Relaxed point defects in In7AlAs8 (F-43m)

Each is one defect in a periodic cell, named by the atoms that it adds and removes. Nearby atoms may have rearranged, and its site needn't be the most stable one. Unless it was free, the lattice is the bulk crystal's, which may come from another functional.

One interstitial Fe atom (Al4As32FeIn28, charge +3, atomic moments summing to 4.3 μB), relaxed in HSE06:
65
Lattice="0 12.0546 0 -12.0546 0 0 0 0 12.0546" pbc="T T T"
In -9.044 2.996 0.003
Al -12.051 6.015 0.002
Al -6.025 12.042 0.002
As -7.492 1.416 1.426
As -10.623 4.548 1.427
As -1.411 7.499 1.417
As -4.541 10.629 1.418
As -1.501 1.51 1.517
As -10.531 10.541 1.517
As -4.561 4.563 1.567
As -7.478 7.48 1.566
In -9.041 0.004 3.02
In -3.003 0.004 3.01
In -6.023 2.858 3.014
In -12.038 3 3.02
In -9.181 6.018 3.014
Fe -6.03 6.012 3.017
In -2.85 6.043 3.02
In -12.038 9.038 3.01
In -5.998 9.191 3.02
As -1.487 4.484 4.548
As -7.558 10.554 4.548
As -1.419 10.623 4.548
As -10.623 1.419 4.574
As -4.497 1.474 4.558
As -7.445 4.595 4.557
As -4.617 7.424 4.564
As -10.567 7.543 4.558
In 0 6.011 6.039
In -6.033 12.043 6.038
Al 0.001 12.042 6.049
In -9.107 2.938 6.078
In -3.008 3.002 6.052
Al -6.032 6.009 6.127
In -9.039 9.032 6.052
In -2.921 9.123 6.071
As -1.438 1.442 7.476
As -7.516 1.5 7.542
As -10.543 4.527 7.542
As -4.566 4.563 7.487
As -7.478 7.474 7.487
As -1.497 7.517 7.538
As -4.526 10.546 7.537
As -10.597 10.603 7.475
In -2.994 0.013 9.044
In -12.05 2.995 9.042
In -6.011 3.008 9.038
In -9.034 6.03 9.039
In -3.011 6.021 9.033
In -12.028 9.048 9.043
In -6.02 9.029 9.032
In -9.046 12.047 9.042
As -7.554 4.487 10.533
As -4.485 7.556 10.536
As -1.493 10.548 10.54
As -4.598 1.44 10.616
As -10.544 1.497 10.554
As -1.436 4.599 10.595
As -10.602 7.443 10.616
As -7.442 10.604 10.594
In -6.02 6.021 11.908
In -2.952 2.971 11.982
In -9.07 9.09 11.982
In -2.988 9.053 12.048
In -12.048 12.048 12.046

One interstitial Fe atom (Al4As32FeIn28, charge +2, atomic moments summing to 3.7 μB), relaxed in HSE06:
65
Lattice="0 12.0546 0 -12.0546 0 0 0 0 12.0546" pbc="T T T"
In -9.042 2.997 0.004
Al 0.001 6.014 0.006
In -12.049 12.048 0.001
Al -6.026 12.041 0.006
As -7.492 1.413 1.433
As -10.626 4.548 1.433
As -1.423 7.491 1.428
As -4.548 10.618 1.427
As -1.501 1.51 1.512
As -4.541 4.516 1.54
As -7.525 7.502 1.54
As -10.533 10.542 1.513
Fe -5.958 6.082 2.948
In -9.047 0.001 3.027
In -3.004 0.004 3.01
In -6.03 2.882 3.016
In -12.04 2.995 3.026
In -9.158 6.01 3.016
In -2.892 6.04 3.02
In -12.037 9.036 3.01
In -6.002 9.151 3.019
As -1.492 4.491 4.544
As -7.551 10.549 4.545
As -1.414 10.627 4.548
As -10.613 1.428 4.591
As -4.507 1.473 4.553
As -7.456 4.584 4.556
As -4.598 7.444 4.618
As -10.568 7.533 4.553
In -3.013 3.001 6.046
In -0.004 6.01 6.045
In -9.039 9.026 6.046
In -2.931 9.112 6.049
Al -12.05 12.046 6.049
In -6.033 12.039 6.045
In -9.063 2.98 6.053
Al -6.036 6.004 6.107
As -1.441 1.442 7.477
As -7.522 1.5 7.543
As -10.543 4.521 7.543
As -4.575 4.558 7.487
As -7.482 7.464 7.487
As -1.499 7.529 7.537
As -4.515 10.543 7.537
As -10.598 10.6 7.476
In -3.002 0.011 9.047
In -12.049 2.996 9.04
In -6.013 2.997 9.048
In -9.046 6.03 9.049
In -3.014 6.021 9.026
In -12.03 9.041 9.046
In -6.02 9.027 9.026
In -9.044 12.047 9.041
As -7.55 4.492 10.537
As -4.492 7.548 10.538
As -1.492 10.549 10.542
As -4.588 1.437 10.626
As -10.546 1.495 10.555
As -1.433 4.601 10.589
As -10.605 7.454 10.627
As -7.44 10.607 10.59
In -6.021 6.023 11.939
In -2.953 2.988 11.989
In -9.055 9.089 11.991
In -2.989 9.05 12.047

One interstitial Fe atom (Al4As32FeIn28, charge +1, atomic moments summing to 2.9 μB), loosely relaxed in HSE06:
65
Lattice="0 12.0546 0 -12.0546 0 0 0 0 12.0546" pbc="T T T"
In -9.038 3.004 0.011
In -6.018 6.021 0.034
Al -0.008 6.016 0.004
In -3.007 9.034 0.003
In -12.046 12.047 0.024
Al -6.025 12.034 0.004
As -7.479 1.416 1.436
As -10.626 4.563 1.436
As -1.427 7.481 1.441
As -4.56 10.614 1.44
As -1.51 1.524 1.497
As -10.516 10.531 1.5
As -4.443 4.451 1.554
As -7.589 7.597 1.553
Fe -6.01 6.031 2.832
In -3.001 0.008 3.004
In -5.997 2.893 3.009
In -12.051 3.006 3.022
In -9.147 6.043 3.009
In -2.907 6.007 3.027
In -12.033 9.04 3.005
In -6.037 9.137 3.024
In -9.036 12.047 3.023
As -7.443 4.597 4.52
As -1.419 10.622 4.547
As -10.617 1.426 4.574
As -4.504 1.466 4.568
As -1.471 4.503 4.573
As -4.608 7.436 4.574
As -10.575 7.536 4.567
As -7.539 10.571 4.573
In -9.046 2.995 6.005
In -9.037 9.033 6.05
In -2.978 9.063 5.98
Al -12.051 12.045 6.04
In -3.008 3.005 6.05
In -12.045 6.016 6.089
Al -6.028 6.014 6.068
In -6.022 12.048 6.089
As -1.434 1.438 7.48
As -7.529 1.533 7.547
As -10.507 4.511 7.549
As -4.582 4.567 7.483
As -7.475 7.46 7.483
As -1.524 7.544 7.532
As -4.496 10.517 7.535
As -10.603 10.608 7.48
In -9.041 0.007 9.035
In -12.034 2.999 9.036
In -3.026 6.033 9.035
In -12.053 9.047 9.038
In -6.009 9.014 9.036
In -2.994 12.044 9.04
In -6.018 3.022 9.066
In -9.021 6.026 9.067
As -4.593 1.415 10.601
As -10.545 1.495 10.565
As -7.52 4.523 10.591
As -1.428 4.597 10.572
As -10.628 7.449 10.602
As -4.524 7.516 10.578
As -1.495 10.545 10.565
As -7.444 10.613 10.573
In -2.975 2.987 11.953
In -9.054 9.066 11.954

One interstitial Fe atom (Al4As32FeIn28, atomic moments summing to 2.2 μB), relaxed in HSE06:
65
Lattice="0 12.0546 0 -12.0546 0 0 0 0 12.0546" pbc="T T T"
Al -0.028 6.005 0.003
In -2.998 9.048 0.012
Al -6.043 12.019 0.002
As -7.477 1.421 1.41
As -10.626 4.571 1.411
As -1.423 7.487 1.429
As -4.56 10.624 1.429
As -1.518 1.504 1.495
As -4.459 4.514 1.505
As -7.533 7.589 1.505
As -10.543 10.53 1.494
Fe -6.534 5.513 2.557
In -6.015 2.871 3.027
In 0 3.009 2.993
In -9.176 6.034 3.028
In -2.954 6.051 3.012
In -0.008 9.049 3.007
In -5.995 9.093 3.012
In -9.038 12.048 2.993
In -3.001 12.039 3.007
As -1.489 4.515 4.521
As -7.532 10.558 4.521
As -10.635 1.413 4.553
As -4.483 1.473 4.552
As -4.605 7.442 4.567
As -10.575 7.565 4.552
As -1.437 10.611 4.568
As -7.449 4.598 4.675
In -9.085 2.962 6.005
In -2.999 3.026 6.036
In -0.004 6.02 6.043
In -9.021 9.048 6.035
In -3.008 9.04 5.996
In -6.027 12.044 6.042
Al -0.012 12.034 6.032
Al -6.017 6.03 6.099
As -1.432 1.449 7.457
As -7.541 1.504 7.527
As -10.543 4.506 7.527
As -4.554 4.585 7.48
As -7.462 7.493 7.48
As -1.517 7.534 7.528
As -4.514 10.53 7.527
As -10.597 10.615 7.458
In -3.001 0.005 9.017
In -6.012 3.011 9.014
In -0.006 3.005 9.036
In -9.036 6.036 9.013
In -2.999 6.011 9.04
In -12.043 9.046 9.017
In -6.036 9.049 9.04
In -9.043 12.043 9.037
As -10.546 1.502 10.542
As -7.543 4.504 10.518
As -4.482 7.565 10.52
As -1.504 10.544 10.535
As -4.614 1.406 10.586
As -1.441 4.579 10.599
As -10.641 7.434 10.585
As -7.468 10.606 10.598
In -6.007 6.041 11.935
In -9.039 3.009 12.05
In -3.008 2.96 11.972
In -9.087 9.039 11.972
In 0.001 12.048 12.047

One interstitial Fe atom (Al4As32FeIn28, charge +4, atomic moments summing to 3.7 μB), relaxed in HSE06:
65
Lattice="0 12.0546 0 -12.0546 0 0 0 0 12.0546" pbc="T T T"
As -7.517 1.398 1.418
As -10.649 4.529 1.418
As -1.436 7.483 1.409
As -4.565 10.611 1.41
As -1.53 1.49 1.504
As -10.557 10.517 1.504
As -4.586 4.543 1.561
As -7.503 7.46 1.56
In -6.048 2.841 3.011
In -0.002 2.986 3.013
In -9.205 5.999 3.01
Fe -6.051 5.995 3.003
In -2.869 6.032 3.016
In -0.006 9.028 3.006
In -6.016 9.179 3.016
In -9.061 12.046 3.012
In -3.019 12.041 3.006
As -4.524 1.45 4.548
As -1.516 4.46 4.539
As -7.465 4.582 4.546
As -10.596 7.523 4.548
As -7.587 10.532 4.539
As -1.438 10.608 4.54
As -10.648 1.4 4.56
As -4.64 7.408 4.55
In -3.034 2.984 6.05
In -0.02 5.994 6.033
In -6.054 12.028 6.035
Al -0.019 12.029 6.044
In -9.121 2.927 6.066
Al -6.049 5.998 6.118
In -9.062 9.014 6.05
In -2.937 9.111 6.065
As -1.465 1.425 7.466
As -7.544 1.479 7.531
As -10.57 4.503 7.531
As -4.593 4.544 7.479
As -7.502 7.455 7.48
As -1.523 7.497 7.527
As -4.55 10.525 7.528
As -10.622 10.583 7.466
In -3.015 0.004 9.037
In -6.033 2.995 9.034
In -0.022 2.98 9.036
In -9.054 6.016 9.032
In -3.029 6.002 9.026
In -12.044 9.032 9.035
In -6.045 9.019 9.027
In -9.067 12.027 9.036
As -10.572 1.476 10.538
As -7.585 4.464 10.524
As -4.513 7.535 10.522
As -1.522 10.525 10.527
As -4.623 1.422 10.604
As -1.457 4.585 10.587
As -10.626 7.425 10.604
As -7.463 10.592 10.587
In -6.042 6.003 11.901
In -2.973 2.964 11.97
Al -0.016 6.002 12.05
In -3.01 9.037 12.043
In -9.082 9.073 11.971
Al -6.044 12.03 12.05
In -0.012 12.034 12.037
In -9.069 2.977 12.053
